Relaxed structures: I4/mmm TiAl3(001) on Fm-3m Ir(100)

1 cell of TiAl3(001) on 2 of Ir(100), with [010] along [001]; the film is strained by +0.4% and +0.4% in the plane and −0.1% along its normal. The learned potential PET-MAD placed the film on the substrate, for up to three pairs of terminations. DFT then relaxed up to 6 Å on each side of the interface, with the rest of the substrate held and the rest of the film rigid, and the same atoms of each slab alone.

The interface (9 Al, 14 Ir and 3 Ti atoms), relaxed in r2SCAN+rVV10:
26
Lattice="2.71 2.71 0 -2.71 2.71 0 0 0 38.4" pbc="T T F"
Ir -2.705 2.704 7.264
Ir 0.005 2.704 7.264
Ir -1.352 4.062 9.089
Ir 1.358 4.062 9.089
Ir -2.709 2.709 11.017
Ir 0.001 2.709 11.017
Ir -1.355 1.355 12.948
Ir 1.355 1.355 12.948
Ir -2.71 2.71 14.866
Ir 0 2.71 14.866
Ir -1.355 1.355 16.724
Ir 1.355 1.355 16.799
Ir 0.001 0 18.721
Ir 0.001 2.71 18.72
Al -1.355 4.065 20.508
Ti -1.355 1.355 20.581
Al -2.709 2.709 22.757
Al 0.001 2.71 22.756
Al -1.354 1.354 24.89
Ti -1.354 4.064 24.902
Al -2.709 2.71 27.032
Al 0.002 2.709 27.033
Al 1.353 1.356 29.115
Ti -1.355 1.355 29.176
Al -0.001 0.003 31.208
Al -0.001 2.711 31.206

The strained slab of I4/mmm TiAl3(001) alone (9 Al and 3 Ti atoms), relaxed in r2SCAN+rVV10:
12
Lattice="2.71 2.71 0 -2.71 2.71 0 0 0 24" pbc="T T F"
Al -1.353 4.062 6.678
Ti 1.357 4.062 6.778
Al 0.002 2.707 8.846
Al 0.002 5.417 8.846
Al -1.352 1.352 10.974
Ti -1.352 4.062 11.015
Al -2.707 2.708 13.128
Al 0.004 2.707 13.13
Al -1.354 4.064 15.211
Ti -1.352 1.352 15.273
Al 0.002 0.001 17.305
Al 0.002 2.709 17.302

The interface (9 Al, 14 Ir and 3 Ti atoms), relaxed in r2SCAN+rVV10:
26
Lattice="2.71 2.71 0 -2.71 2.71 0 0 0 38.4" pbc="T T F"
Ir -2.705 2.704 7.301
Ir 0.005 2.704 7.301
Ir -1.352 4.062 9.126
Ir 1.358 4.062 9.126
Ir -2.709 2.709 11.053
Ir 0.001 2.709 11.053
Ir -1.355 1.355 12.985
Ir 1.355 1.355 12.985
Ir 0 0 14.916
Ir 0 2.71 14.897
Ir -1.355 1.355 16.79
Ir 1.355 1.355 16.79
Ir 0 2.71 18.653
Ir 0.001 0 18.912
Al -1.354 1.355 20.466
Al 1.356 1.355 20.466
Ti -2.709 2.711 22.508
Al 0.001 2.711 22.598
Al -1.354 1.356 24.666
Al -1.354 4.066 24.666
Al -0.001 0.001 26.849
Ti 0.002 2.711 26.786
Al -1.355 1.357 28.985
Al 1.354 1.356 28.984
Ti 2.707 2.708 31.024
Al -0.004 2.708 31.132

The strained slab of I4/mmm TiAl3(001) alone (9 Al and 3 Ti atoms), relaxed in r2SCAN+rVV10:
12
Lattice="2.71 2.71 0 -2.71 2.71 0 0 0 24" pbc="T T F"
Al -1.351 1.356 6.707
Al -1.351 4.066 6.707
Ti -2.707 2.711 8.697
Al 0.003 2.711 8.799
Al -1.353 1.355 10.854
Al -1.353 4.066 10.854
Al -0.001 0 13.022
Ti 0.002 2.71 12.959
Al -1.355 1.356 15.157
Al 1.354 1.355 15.156
Ti 2.707 2.707 17.197
Al -0.004 2.708 17.305
